Relaxed structures from a DFT study of these cases:
- an O vacancy with added N near the interface of amorphous HfO2 on amorphous InGaZn4O7
- an O vacancy near the interface of amorphous HfO2 on amorphous InGaZn4O7

They can include metastable forms and reference structures, such as a clean host or a free molecule. Learned potentials proposed many of the starting structures, and made any amorphous part.

A periodic cell (Ga11Hf40In11NO156Zn44, charge -1), relaxed in HSE06:
263
Lattice="11 0 0 0 11 0 0 0 26.5684" pbc="T T T"
O 4.391 8.591 0.129
O 10.948 7.098 0.552
O 2.938 6.467 0.661
In 1.468 2.503 0.834
O 6.771 8.942 0.913
O 9.714 9.48 0.886
Zn 0.157 10.771 1.045
Zn 7.344 7.077 1.1
O 6.164 5.526 1.321
Zn 5.909 1.762 1.412
Zn 2.859 8.354 1.439
O 1.284 4.46 1.457
O 1.859 9.949 1.495
O 5.16 10.951 1.508
In 7.981 10.482 1.569
O 10.869 1.57 2.017
Zn 4.422 6.028 1.972
Zn 3.32 0.057 2.149
Zn 10.167 7.907 2.179
O 7.83 1.406 2.284
O 2.629 1.861 2.456
Zn 5.53 9.129 2.492
O 5.418 3.192 2.591
O 8.893 4.103 2.691
Zn 6.914 4.352 2.705
Ga 9.306 2.343 2.762
O 8.431 7.223 2.781
O 4.223 7.798 2.886
Zn 1.484 5.163 3.195
O 3.464 5.401 3.603
O 7.039 9.938 3.57
Zn 0.993 1.837 3.706
In 3.745 3.196 3.722
O 0.12 6.49 3.664
O 10.257 9.158 3.922
O 3.97 10.59 4.012
In 9.042 5.69 4.123
Zn 5.771 0.197 4.409
O 1.734 3.516 4.422
Zn 8.21 8.663 4.423
O 9.964 1.872 4.5
O 7.089 4.874 4.625
Ga 3.604 7.025 4.618
O 2.183 8.351 4.583
Zn 10.137 10.934 4.723
Ga 0.402 7.94 4.775
O 5.02 2.071 5.04
O 1.267 0.3 5.09
Ga 2.729 10.027 5.168
Zn 6.369 3.361 5.5
O 8.281 7.186 5.665
O 5.04 7.381 5.712
Zn 1.049 4.683 5.889
O 10.043 4.954 5.856
Zn 9.569 3.055 6.096
Zn 6.521 6.147 6.084
O 8.885 10.413 6.101
O 2.384 6.091 6.213
O 5.993 10.836 6.396
Ga 1.189 1.351 6.64
O 0.086 7.936 6.579
O 7.771 2.417 6.731
Zn 4.681 1.318 6.776
Zn 5.305 8.953 6.837
Ga 7.671 0.504 6.937
O 0.477 3.001 6.915
O 5.353 4.508 6.89
O 3.274 9.499 6.885
In 9.457 6.573 7.319
O 2.857 1.125 7.381
Zn 10.182 9.58 7.354
Zn 3.716 5.344 7.468
Zn 2.006 7.692 7.549
O 0.082 0.33 7.696
O 7.617 5.553 7.982
In 6.569 3.694 8.438
O 6.264 8.345 8.433
O 5.238 2.045 8.51
Ga 2.678 10.477 8.48
O 7.68 0.269 8.743
Zn 0.642 3.909 8.708
O 10.66 5.577 8.722
O 9.357 8.414 8.726
O 3.482 6.903 8.769
O 1.438 9.139 8.831
O 2.6 4.178 8.909
Zn 3.321 2.391 9.209
Ga 0.253 0.954 9.43
Zn 5.748 0.543 9.612
In 6.75 6.508 9.614
O 4.191 10.265 9.616
Zn 4.565 8.324 9.701
O 2.054 0.823 9.802
O 10.696 2.623 9.816
In 7.685 9.369 9.829
O 5.357 4.954 10.043
In 10.886 8.976 10.249
Zn 8.28 1.39 10.417
O 7.377 3.161 10.399
In 3.298 5.569 10.428
O 10.096 10.926 10.357
Ga 10.297 5.952 10.46
O 8.455 6.129 10.867
O 6.247 8.047 10.942
O 4.063 2.153 11.039
O 0.546 7.175 10.981
O 6.936 0.042 11.093
Zn 5.574 3.394 11.366
In 3.333 0.053 11.539
O 8.986 8.899 11.484
Zn 8.464 4.297 11.635
O 3.738 7.356 11.56
O 10.492 4.606 11.721
Zn 10.794 2.667 11.777
O 1.566 9.949 11.932
Zn 2.023 8.085 12.072
O 2.449 4.736 12.165
Zn 9.448 10.665 12.232
O 9.108 1.652 12.284
Zn 2.792 2.74 12.442
Zn 8.251 7.426 12.516
O 4.75 9.83 12.546
Ga 5.157 8.035 12.601
Zn 6.395 10.831 12.941
O 1.052 1.917 12.992
Zn 0.659 5.488 13.08
O 5.164 3.991 13.189
O 3.776 0.989 13.443
O 6.497 7.021 13.417
O 8.199 4.132 13.553
O 1.381 7.24 13.666
Zn 1.044 10.939 13.706
O 6.585 1.627 13.811
Ga 8.296 2.307 13.856
Zn 3.523 5.029 13.858
O 9.507 6.721 13.877
O 10.195 10.041 13.885
Zn 6.488 5.093 13.988
Zn 10.725 8.173 14.274
O 7.184 9.597 14.259
O 2.977 3.147 14.463
O 10.946 4.325 14.621
O 4.512 8.255 14.615
Zn 4.067 10.304 14.596
Hf 4.85 2.239 14.71
O 2.183 9.838 14.907
Hf 1.136 2.745 15.035
O 9.299 1.557 15.188
Hf 9.287 5.305 15.329
Hf 2.553 7.72 15.36
Hf 8.729 10.358 15.378
N 3.074 5.81 15.514
Hf 6.506 7.859 15.51
O 0.919 0.923 15.641
O 7.275 5.913 15.602
O 4.774 0.7 16.03
O 5.149 3.772 16.06
O 0.607 8.002 16.096
O 8.448 8.376 16.117
O 8.222 3.802 16.247
O 7.537 0.488 16.565
O 10.219 10.036 16.64
Hf 1.296 10.284 16.845
O 1.819 3.328 16.861
O 5.458 6.595 17.043
O 5.838 9.128 16.959
Hf 3.37 4.681 17.132
O 9.822 6.048 17.125
Hf 8.748 2.1 17.218
O 2.891 8.745 17.161
Hf 6.6 4.728 17.378
Hf 10.083 8.055 17.433
Hf 5.843 0.066 17.668
O 1.932 0.685 18.088
O 10.254 3.519 18.077
Hf 4.459 7.918 18.16
O 10.131 1.043 18.323
O 7.253 2.844 18.33
Hf 0.908 2.293 18.528
O 4.914 4.268 18.524
O 3.028 6.231 18.45
O 0.337 9.356 18.622
O 7.699 5.822 18.774
O 8.755 8.642 18.927
O 7.468 0.242 19.03
O 4.723 9.863 18.96
O 5.088 1.474 19.216
Hf 9.569 5.103 19.204
O 2.3 3.773 19.285
O 0.303 6.814 19.367
Hf 9.339 10.592 19.565
O 5.613 7.421 19.838
Hf 4.188 3.221 20.081
Hf 1.85 5.651 20.133
Hf 7.194 1.961 20.304
Hf 7.651 7.646 20.28
O 8.639 3.612 20.385
Hf 1.045 8.74 20.367
O 0.609 1.967 20.531
O 2.384 10.281 20.575
Hf 4.346 10.942 20.557
O 10.922 4.646 20.763
O 2.697 7.551 20.751
O 8.961 1.095 20.853
O 8.976 6.38 20.956
O 10.857 10.305 21.044
O 5.893 3.374 21.126
O 3.325 1.636 21.176
O 3.588 4.981 21.229
O 8.338 9.488 21.295
O 6.147 0.491 21.434
Hf 9.991 2.71 21.575
Hf 4.689 7.34 21.674
Hf 1.575 0.694 21.834
O 4.71 9.409 21.891
O 10.952 7.948 22.068
O 6.707 7.947 22.157
O 1.393 5.879 22.35
Hf 10.216 5.861 22.477
O 7.86 2.504 22.688
O 5.763 5.853 22.66
Hf 6.598 10.001 22.696
Hf 9.884 9.829 22.845
O 10.836 1.118 22.952
O 1.734 3.209 22.961
Hf 6.54 4.031 22.977
O 1.598 9.703 23.009
O 10.3 3.901 23.211
Hf 2.95 4.634 23.16
O 3.583 7.239 23.381
Hf 1.559 7.683 23.429
O 8.283 5.451 23.458
O 4.623 3.451 23.641
O 8.278 10.844 23.566
O 2.366 0.956 23.781
O 8.845 8.226 23.781
Hf 7.109 7.047 24.092
O 5.725 0.573 24.242
Hf 0.531 2.44 24.484
O 10.983 6.705 24.485
O 6.068 8.867 24.498
Hf 7.757 1.471 24.646
O 10.764 9.66 24.753
Hf 4.058 1.846 24.853
Zn 9.131 4.102 24.898
O 2.477 5.633 24.88
O 7.17 3.539 24.976
Hf 1.828 10.404 24.992
O 9.537 2.069 25.118
O 5.6 6.099 25.266
O 2.149 8.386 25.257
Hf 3.904 7.132 25.476
O 2.39 2.877 25.579
Hf 9.857 8.071 25.635
O 10.985 4.082 25.739
O 3.659 10.99 25.752
O 8.194 6.979 25.91
O 0.819 0.861 26.05
Hf 5.558 10.154 26.054
O 7.277 0.36 26.316
Zn 5.895 4.374 26.262
O 5.088 2.58 26.381
Hf 1.084 5.627 26.39

A periodic cell (Ga11Hf40In11NO156Zn44, charge +4, net moment 1 μB), relaxed in HSE06:
263
Lattice="11 0 0 0 11 0 0 0 26.5684" pbc="T T T"
O 4.398 8.579 0.079
O 2.932 6.428 0.641
O 10.93 7.102 0.596
In 1.467 2.545 0.817
O 9.701 9.487 0.93
O 6.731 8.974 0.954
O 1.888 9.987 1.146
Zn 0.102 10.812 1.074
Zn 7.338 7.134 1.155
O 1.226 4.476 1.441
O 6.163 5.589 1.363
Zn 2.854 8.358 1.387
Zn 5.989 1.736 1.456
O 5.149 10.984 1.495
In 7.97 10.476 1.615
O 10.851 1.587 2.004
Zn 4.396 6.025 1.982
Zn 3.293 0.07 2.058
Zn 10.149 7.894 2.225
O 7.814 1.403 2.321
O 2.608 1.859 2.42
O 5.351 3.232 2.466
Zn 5.483 9.163 2.531
O 8.861 4.111 2.672
Zn 6.885 4.346 2.709
Ga 9.293 2.361 2.76
O 8.406 7.237 2.824
O 4.165 7.817 2.842
Zn 1.452 5.157 3.188
O 3.437 5.402 3.597
O 7.006 9.939 3.599
Zn 0.972 1.843 3.689
In 3.726 3.194 3.686
O 0.082 6.467 3.684
O 10.233 9.149 3.937
O 3.937 10.57 3.94
In 9.021 5.672 4.127
Zn 5.729 0.214 4.391
O 1.723 3.507 4.412
Zn 8.174 8.636 4.426
O 9.937 1.87 4.488
O 2.136 8.344 4.535
O 7.064 4.861 4.609
Ga 3.566 7.048 4.565
Zn 10.103 10.936 4.694
Ga 0.366 7.919 4.788
O 1.248 0.295 5.046
O 5.012 2.077 5
Ga 2.697 10.02 5.11
Zn 6.366 3.35 5.495
O 8.236 7.167 5.696
O 4.993 7.374 5.684
Zn 0.996 4.65 5.869
O 10.002 4.932 5.876
Zn 6.488 6.15 6.036
Zn 9.526 3.03 6.08
O 8.872 10.44 6.106
O 2.322 6.08 6.2
O 5.957 10.842 6.397
Ga 1.175 1.322 6.601
O 0.057 7.914 6.594
Zn 5.327 8.96 6.74
Zn 4.659 1.343 6.753
O 7.729 2.413 6.753
O 3.225 9.463 6.831
Ga 7.641 0.504 6.927
O 0.413 2.938 6.897
O 5.383 4.514 6.884
Zn 3.699 5.287 7.293
In 9.422 6.525 7.33
Zn 10.118 9.543 7.307
O 2.845 1.105 7.354
Zn 1.962 7.665 7.492
O 0.215 0.182 7.706
O 7.629 5.512 8.09
In 6.582 3.67 8.434
O 6.317 8.311 8.38
Ga 2.605 10.436 8.378
O 5.203 2.046 8.531
O 7.678 0.252 8.738
Zn 0.595 3.854 8.663
O 10.688 5.57 8.74
O 3.514 6.885 8.724
O 9.344 8.383 8.726
O 2.588 4.068 8.752
O 1.533 9.016 8.93
Zn 3.308 2.311 9.177
Ga 0.227 0.905 9.405
Zn 4.6 8.34 9.434
O 4.168 10.237 9.526
Zn 5.742 0.513 9.562
In 6.699 6.474 9.673
O 2.04 0.795 9.785
O 10.648 2.565 9.788
In 7.671 9.34 9.793
O 5.331 4.888 10.114
In 3.261 5.475 10.185
In 10.864 8.893 10.192
Zn 8.262 1.345 10.393
O 7.348 3.102 10.423
O 10.128 10.844 10.366
Ga 10.262 5.893 10.461
O 8.411 6.112 10.915
O 5.998 8.091 10.907
O 0.438 7.144 11.115
O 6.888 10.984 11.065
O 4.097 1.916 11.187
Zn 5.585 3.27 11.395
In 3.252 10.897 11.355
O 8.906 8.861 11.486
Zn 8.427 4.246 11.615
Zn 10.756 2.614 11.748
O 10.447 4.549 11.725
O 2.432 4.589 11.854
O 3.72 7.059 11.997
O 1.601 9.842 12.013
Zn 1.967 7.947 12.123
Zn 9.432 10.602 12.209
O 9.08 1.582 12.265
Zn 2.691 2.725 12.26
Zn 8.31 7.372 12.542
Ga 5.139 8.139 12.63
O 4.601 10.022 12.773
O 1.053 1.843 12.921
Zn 6.419 10.865 12.902
Zn 3.844 5.365 12.951
O 5.242 4.076 13.228
Zn 0.343 5.566 13.165
O 6.532 7.112 13.433
O 8.23 4.11 13.557
O 6.518 1.682 13.73
Zn 0.983 10.916 13.682
Ga 8.287 2.283 13.814
O 1.37 7.196 13.808
O 9.58 6.599 13.902
O 10.173 10.012 13.896
Zn 6.626 5.181 13.981
O 3.196 2.39 14.197
Zn 10.641 8.16 14.327
O 7.076 9.662 14.305
O 2.733 5.017 14.648
O 10.994 4.215 14.661
O 4.471 8.169 14.655
Zn 4.302 10.237 14.844
Hf 5.018 2.444 14.864
O 2.29 9.979 14.948
Hf 1.32 2.7 14.988
O 9.21 1.519 15.173
Hf 9.342 5.183 15.423
Hf 2.489 8.024 15.374
Hf 8.684 10.418 15.372
Hf 6.535 7.862 15.527
O 0.816 0.961 15.605
N 2.81 5.761 15.613
O 7.34 5.943 15.657
O 4.832 0.748 15.976
O 0.584 8.192 16.113
O 8.457 8.4 16.079
O 8.138 3.765 16.241
O 5.102 3.896 16.176
O 7.491 0.52 16.58
O 10.114 10.139 16.717
O 2.027 3.335 16.753
O 5.801 9.158 16.921
Hf 1.196 10.414 16.922
O 5.364 6.569 17.013
O 9.887 6.107 17.117
O 2.876 8.786 17.211
Hf 8.756 2.087 17.258
Hf 3.502 4.624 17.479
Hf 6.692 4.775 17.482
Hf 10.025 8.129 17.455
Hf 5.873 0.125 17.741
O 10.287 3.567 17.849
O 1.934 0.798 18.054
Hf 4.502 7.961 18.184
O 10.187 1.124 18.378
O 7.315 2.917 18.399
Hf 0.913 2.41 18.546
O 3.044 6.289 18.484
O 0.308 9.415 18.646
O 5.045 4.301 18.691
O 7.785 5.891 18.785
O 8.736 8.683 18.946
O 7.55 0.36 19.04
O 4.813 9.865 18.988
O 5.052 1.478 19.205
O 2.527 3.776 19.152
Hf 9.715 5.118 19.182
O 0.319 6.839 19.415
Hf 9.397 10.638 19.621
O 5.65 7.416 19.836
Hf 4.25 3.149 20.227
Hf 1.87 5.644 20.18
O 0.251 4.348 20.301
Hf 7.707 7.609 20.304
Hf 7.332 2.028 20.418
O 8.823 3.634 20.372
Hf 1.07 8.725 20.375
O 0.785 1.855 20.489
O 2.44 10.252 20.59
Hf 4.394 10.925 20.597
O 2.704 7.533 20.844
O 9.089 1.16 20.92
O 9.069 6.342 21
O 10.927 10.304 21.073
O 5.969 3.425 21.152
O 3.427 1.595 21.332
O 3.504 4.873 21.306
O 8.408 9.507 21.316
O 6.222 0.493 21.406
Hf 10.255 2.791 21.518
Hf 4.728 7.352 21.698
Hf 1.62 0.627 21.897
O 4.767 9.411 21.908
O 0.013 7.998 22.096
O 6.767 7.948 22.157
O 1.275 5.838 22.332
O 5.793 5.871 22.64
O 7.736 2.488 22.744
Hf 6.667 9.995 22.665
Hf 10.03 6.134 22.773
O 1.539 3.065 22.866
Hf 9.969 9.829 22.868
O 10.839 1.072 22.959
O 10.223 4.113 23.031
Hf 6.448 4.025 23.069
O 1.623 9.699 23.108
Hf 2.746 4.515 23.174
O 3.647 7.311 23.411
Hf 1.636 7.663 23.423
O 4.503 3.432 23.576
O 8.316 10.742 23.642
O 8.173 5.364 23.706
O 8.995 7.974 23.68
O 2.346 0.914 23.866
Hf 7.076 7.077 24.135
O 5.734 0.583 24.218
Hf 0.527 2.319 24.535
O 6.16 8.907 24.492
Hf 7.737 1.421 24.622
O 0.039 6.726 24.585
Hf 4.028 1.763 24.717
Zn 9.194 4.061 24.831
O 2.452 5.647 24.821
O 10.736 9.679 24.814
O 9.511 2.137 25.075
O 6.948 3.372 25.074
Hf 1.848 10.335 25.163
O 5.609 6.077 25.253
O 2.124 8.315 25.297
O 2.464 2.874 25.545
Hf 3.902 7.092 25.482
O 0.066 4.061 25.645
Hf 9.872 8.092 25.714
O 3.704 0.01 25.77
O 8.153 7.119 25.944
O 0.797 0.894 26.066
Hf 5.585 10.145 26.073
O 7.268 0.389 26.345
O 5.156 2.64 26.341
Zn 5.947 4.483 26.356
Hf 1.079 5.656 26.376

A periodic cell (Ga11Hf40In11O157Zn44), relaxed in r2SCAN:
263
Lattice="11 0 0 0 11 0 0 0 26.5684" pbc="T T T"
O 4.356 8.59 0.125
O 2.857 6.501 0.618
O 10.895 7.166 0.621
In 1.523 2.577 0.72
O 6.711 9.013 0.94
O 9.654 9.56 0.935
Zn 0.098 10.855 1.026
Zn 7.267 7.148 1.149
O 6.102 5.575 1.314
Zn 5.854 1.808 1.351
O 1.264 4.49 1.389
Zn 2.784 8.386 1.381
O 1.781 9.982 1.468
In 7.913 10.565 1.593
O 5.121 10.994 1.558
Zn 4.339 6.056 1.91
O 10.846 1.642 1.961
Zn 3.264 0.072 2.096
Zn 10.1 7.992 2.215
O 7.769 1.476 2.338
O 2.609 1.898 2.382
Zn 5.475 9.178 2.536
O 5.423 3.209 2.6
Ga 9.285 2.39 2.735
O 8.873 4.155 2.656
Zn 6.898 4.39 2.675
O 8.367 7.275 2.811
O 4.181 7.822 2.843
Zn 1.434 5.16 3.152
Zn 0.968 1.848 3.63
O 3.413 5.423 3.571
O 7.005 9.97 3.603
In 3.718 3.218 3.688
O 0.083 6.466 3.667
O 10.234 9.152 3.935
O 3.953 10.589 3.965
In 9.013 5.713 4.12
Zn 5.745 0.272 4.355
O 1.696 3.517 4.392
O 9.942 1.877 4.477
Ga 3.613 7.053 4.546
Zn 8.157 8.687 4.464
O 7.063 4.884 4.619
O 2.161 8.327 4.558
Zn 10.117 10.943 4.682
Ga 0.38 7.92 4.766
O 1.252 0.298 5.023
O 4.986 2.066 5.031
Ga 2.708 10.018 5.111
Zn 6.346 3.352 5.442
O 8.243 7.193 5.692
O 5.023 7.361 5.692
Zn 1.001 4.67 5.865
O 10.004 4.938 5.863
Zn 9.533 3.042 6.07
Zn 6.508 6.133 6.103
O 8.883 10.398 6.087
O 2.336 6.047 6.265
O 5.982 10.836 6.377
Ga 1.178 1.337 6.577
O 0.07 7.904 6.571
O 7.739 2.406 6.724
Zn 5.36 8.964 6.727
Zn 4.674 1.308 6.771
O 3.285 9.466 6.816
Ga 7.665 0.488 6.918
O 0.441 2.967 6.886
O 5.354 4.476 6.879
O 2.844 1.11 7.348
In 9.44 6.543 7.334
Zn 10.168 9.539 7.327
Zn 3.697 5.258 7.409
Zn 1.971 7.623 7.51
O 0.154 0.237 7.662
O 7.608 5.517 8.023
O 6.358 8.303 8.342
In 6.588 3.636 8.418
Ga 2.659 10.427 8.362
O 5.215 1.998 8.54
O 7.7 0.241 8.731
Zn 0.651 3.848 8.672
O 10.693 5.531 8.712
O 9.404 8.367 8.729
O 3.519 6.865 8.78
O 1.502 9.045 8.819
O 2.623 4.077 8.878
Zn 3.336 2.3 9.222
Ga 0.243 0.883 9.391
Zn 4.652 8.315 9.42
O 4.208 10.211 9.496
Zn 5.777 0.499 9.619
In 6.734 6.44 9.686
O 2.062 0.756 9.778
O 10.68 2.554 9.76
In 7.722 9.308 9.797
O 5.359 4.839 10.071
In 10.965 8.888 10.269
Zn 8.309 1.299 10.409
O 7.394 3.065 10.396
In 3.303 5.512 10.363
O 10.123 10.837 10.352
Ga 10.322 5.864 10.456
O 8.469 6.079 10.893
O 6.024 8.043 10.889
O 0.594 7.058 11.024
O 6.938 10.935 11.089
O 4.149 1.875 11.161
Zn 5.638 3.273 11.393
In 3.283 10.825 11.366
O 8.992 8.813 11.476
Zn 8.464 4.215 11.613
Zn 10.799 2.558 11.725
O 10.482 4.49 11.696
O 1.567 9.711 11.848
O 2.375 4.561 12.008
O 3.772 6.919 12.036
Zn 2.729 2.681 12.209
Zn 2.058 7.888 12.204
Zn 9.452 10.562 12.248
O 9.137 1.54 12.267
Zn 8.389 7.356 12.573
Ga 5.16 8.048 12.68
O 4.647 9.918 12.678
O 1.121 1.699 12.807
Zn 6.43 10.748 12.956
Zn 0.564 5.392 13.099
O 5.256 4.024 13.163
Zn 3.69 5.267 13.328
O 6.628 7.069 13.398
O 8.242 4.059 13.528
O 6.589 1.603 13.7
Zn 1.082 10.737 13.656
Ga 8.349 2.234 13.834
O 1.442 7.011 13.777
O 9.65 6.586 13.877
O 10.246 9.909 13.879
Zn 6.609 5.142 13.956
O 3.206 2.464 14.144
Zn 10.825 8.074 14.343
O 7.284 9.607 14.276
O 0.017 4.123 14.578
O 4.602 8.078 14.648
Hf 5.058 2.373 14.775
O 2.269 9.662 14.786
Hf 1.312 2.575 14.883
O 3.197 5.483 15.116
O 9.335 1.485 15.17
Zn 4.182 9.983 15.248
Hf 9.403 5.184 15.365
Hf 8.843 10.333 15.437
O 0.981 0.8 15.475
Hf 2.647 7.479 15.502
Hf 6.653 7.857 15.549
O 7.414 5.909 15.587
O 4.837 0.725 15.946
O 5.244 3.833 16.031
O 0.737 7.927 16.108
O 8.211 3.75 16.192
O 8.566 8.362 16.186
O 7.604 0.471 16.603
O 2 3.258 16.627
O 10.369 9.995 16.673
Hf 1.453 10.258 16.814
O 3.194 9.011 16.948
O 5.932 9.23 16.876
Hf 3.445 4.665 17.026
O 5.607 6.647 17.038
O 9.953 6.03 17.09
Hf 8.761 2.113 17.241
O 2.921 6.552 17.337
Hf 6.715 4.813 17.433
Hf 10.263 8.033 17.508
Hf 5.883 0.118 17.7
O 10.302 3.526 17.92
O 1.953 0.789 17.973
Hf 4.514 7.891 18.202
O 10.15 1.056 18.32
O 7.304 2.922 18.376
O 4.926 4.392 18.448
Hf 0.953 2.393 18.487
O 0.76 9.21 18.514
O 7.838 5.857 18.737
O 4.691 9.945 18.897
O 2.41 4.018 18.994
O 7.447 0.355 19.097
O 9.046 8.728 19.057
O 5.052 1.56 19.151
Hf 9.715 5.136 19.185
O 0.3 6.792 19.361
Hf 9.291 10.757 19.638
O 3.714 6.745 19.713
O 5.953 7.785 19.77
Hf 4.158 3.277 20.027
Hf 1.829 5.698 20.347
O 0.676 1.869 20.408
Hf 7.214 2.102 20.42
O 8.749 3.688 20.399
O 0.184 4.407 20.443
Hf 7.816 7.765 20.387
Hf 0.99 8.821 20.426
Hf 4.328 0.017 20.51
O 2.382 10.307 20.625
O 9.002 1.249 20.944
O 9.054 6.323 21.027
O 10.822 10.359 21.021
O 3.302 1.711 21.117
O 5.843 3.523 21.062
O 2.327 7.615 21.341
O 8.315 9.613 21.347
O 6.117 0.568 21.42
O 3.271 4.641 21.415
Hf 10.208 2.859 21.501
Hf 4.636 7.4 21.495
O 4.716 9.461 21.795
Hf 1.57 0.735 21.872
O 10.846 7.998 22.127
O 6.741 7.993 22.22
O 5.648 5.897 22.441
O 1.129 5.737 22.453
O 7.535 2.513 22.707
O 1.308 2.938 22.745
Hf 6.556 10.035 22.655
Hf 9.944 6.132 22.815
Hf 9.932 9.886 22.9
O 10.754 1.017 23.015
Hf 6.324 4.122 23.019
O 1.365 9.748 23.039
O 10.081 4.013 23.184
Hf 2.576 4.334 23.284
Hf 1.627 7.643 23.341
O 3.701 7.456 23.395
O 4.451 3.455 23.627
O 8.068 5.474 23.594
O 2.528 0.848 23.717
O 8.917 8.057 23.747
O 8.219 10.801 23.651
Hf 6.99 7.143 24.13
O 5.62 0.624 24.256
Hf 0.242 2.445 24.506
O 6.056 8.968 24.53
Hf 7.604 1.493 24.584
O 10.97 6.786 24.622
Hf 4.018 1.815 24.839
O 2.38 5.76 24.773
O 10.648 9.776 24.884
O 6.999 3.529 25.039
Zn 8.935 4.138 24.961
Hf 1.759 10.415 24.977
O 9.365 2.111 25.177
O 2.225 3.053 25.231
O 5.534 6.063 25.187
O 2.124 8.449 25.222
Hf 3.868 7.167 25.413
O 10.836 4.176 25.713
Hf 9.802 8.143 25.718
O 3.567 0.045 25.874
O 0.798 0.982 26.018
O 8.091 7.123 25.954
Hf 5.476 10.191 26.102
Zn 5.765 4.392 26.306
Hf 0.998 5.722 26.344
O 7.121 0.501 26.368
O 4.801 2.68 26.464
